Relaxed structures: P4/mmm FePt(001) on P-4m2 InGaP2(112) [zincblende (110)]

6 cells of FePt(001) on 1 of InGaP2(112), with [100] along [1-10]; the film is strained by +3.3% and −1.9% in the plane and −0.8% along its normal. The learned potential PET-MAD placed the film on the substrate, for up to three pairs of terminations. DFT then relaxed up to 6 Å on each side of the interface, with the rest of the substrate held and the rest of the film rigid, and the same atoms of each slab alone.

The interface (24 Fe, 11 Ga, 11 In, 22 P and 24 Pt atoms), relaxed in r2SCAN+rVV10:
92
Lattice="5.6352 0 0 0 8.0219 0 0 0 50.4" pbc="T T F"
P 4.179 1.657 7.666
P 3.953 5.893 7.822
In 5.257 3.819 8.33
Ga 5.234 7.747 8.395
In 2.818 1.778 9.843
Ga 2.808 5.791 9.919
P 1.402 7.706 9.886
P 1.413 3.874 10.063
P 4.22 5.732 11.866
P 4.183 1.892 12.016
Ga 5.616 3.798 11.987
In 5.619 7.838 11.991
P 1.409 3.742 13.881
Ga 2.818 1.822 13.966
In 2.818 5.833 13.966
P 1.409 7.925 14.051
P 4.226 1.762 15.887
In 0 3.854 15.972
Ga 0 7.865 15.972
P 4.226 5.945 16.056
P 1.409 7.805 17.892
In 2.818 1.875 17.977
Ga 2.818 5.886 17.977
P 1.409 3.966 18.062
P 4.226 5.826 19.897
Ga 0 3.906 19.982
In 0 7.917 19.982
P 4.226 1.987 20.067
P 1.409 3.846 21.903
Ga 2.818 1.927 21.987
In 2.818 5.938 21.987
P 1.409 0.007 22.072
P 4.19 1.856 23.941
Ga 5.571 7.971 23.917
In 0.032 3.911 24.028
P 4.269 6.018 24.069
P 1.318 7.882 25.785
Ga 2.836 6.07 25.936
In 2.836 1.891 26.094
P 1.533 4.077 26.06
In 0.497 7.144 28.03
Ga 0.68 4.184 28.255
P 3.451 6.576 28.271
P 3.572 1.816 28.529
Fe 2.211 0.263 29.866
Fe 4.746 0.271 29.92
Fe 4.941 2.983 29.932
Fe 2.143 5.548 29.9
Fe 4.798 5.508 29.854
Fe 2.112 2.961 29.956
Pt 0.674 1.563 31.642
Pt 0.652 6.932 31.613
Pt 0.678 4.263 31.702
Pt 3.485 1.575 31.788
Pt 3.497 4.253 31.78
Pt 3.472 6.917 31.777
Fe 2.049 0.232 33.548
Fe 4.913 0.231 33.551
Fe 2.057 2.906 33.558
Fe 4.915 2.904 33.557
Fe 2.055 5.593 33.558
Fe 4.909 5.597 33.556
Pt 0.663 1.573 35.386
Pt 3.481 1.573 35.386
Pt 0.663 4.247 35.386
Pt 3.481 4.247 35.386
Pt 0.663 6.921 35.386
Pt 3.481 6.921 35.386
Fe 2.072 0.236 37.227
Fe 4.889 0.236 37.227
Fe 2.072 2.91 37.227
Fe 4.889 2.91 37.227
Fe 2.072 5.584 37.227
Fe 4.889 5.584 37.227
Pt 0.663 1.573 39.068
Pt 3.481 1.573 39.068
Pt 0.663 4.247 39.068
Pt 3.481 4.247 39.068
Pt 0.663 6.921 39.068
Pt 3.481 6.921 39.068
Fe 2.072 0.236 40.909
Fe 4.889 0.236 40.909
Fe 2.072 2.91 40.909
Fe 4.889 2.91 40.909
Fe 2.072 5.584 40.909
Fe 4.889 5.584 40.909
Pt 0.663 1.573 42.749
Pt 3.481 1.573 42.749
Pt 0.663 4.247 42.749
Pt 3.481 4.247 42.749
Pt 0.663 6.921 42.749
Pt 3.481 6.921 42.749

The strained slab of P4/mmm FePt(001) alone (24 Fe and 24 Pt atoms), relaxed in r2SCAN+rVV10:
48
Lattice="5.6352 0 0 0 8.0219 0 0 0 25.92" pbc="T T F"
Fe 1.996 0.186 6.572
Fe 4.814 0.186 6.572
Fe 1.996 2.86 6.572
Fe 4.814 2.86 6.572
Fe 1.996 5.534 6.572
Fe 4.814 5.534 6.572
Pt 0.588 1.523 8.367
Pt 3.405 1.523 8.367
Pt 0.588 4.197 8.367
Pt 3.405 4.197 8.367
Pt 0.588 6.871 8.367
Pt 3.405 6.871 8.367
Fe 1.996 0.186 10.21
Fe 4.814 0.186 10.21
Fe 1.996 2.86 10.21
Fe 4.814 2.86 10.21
Fe 1.996 5.534 10.21
Fe 4.814 5.534 10.21
Pt 0.587 1.523 12.04
Pt 3.405 1.523 12.04
Pt 0.587 4.197 12.04
Pt 3.405 4.197 12.04
Pt 0.587 6.871 12.04
Pt 3.405 6.871 12.04
Fe 1.996 0.186 13.88
Fe 4.814 0.186 13.88
Fe 1.996 2.86 13.88
Fe 4.814 2.86 13.88
Fe 1.996 5.534 13.88
Fe 4.814 5.534 13.88
Pt 0.587 1.523 15.721
Pt 3.405 1.523 15.721
Pt 0.587 4.197 15.721
Pt 3.405 4.197 15.721
Pt 0.587 6.871 15.721
Pt 3.405 6.871 15.721
Fe 1.996 0.186 17.562
Fe 4.814 0.186 17.562
Fe 1.996 2.86 17.562
Fe 4.814 2.86 17.562
Fe 1.996 5.534 17.562
Fe 4.814 5.534 17.562
Pt 0.587 1.523 19.402
Pt 3.405 1.523 19.402
Pt 0.587 4.197 19.402
Pt 3.405 4.197 19.402
Pt 0.587 6.871 19.402
Pt 3.405 6.871 19.402
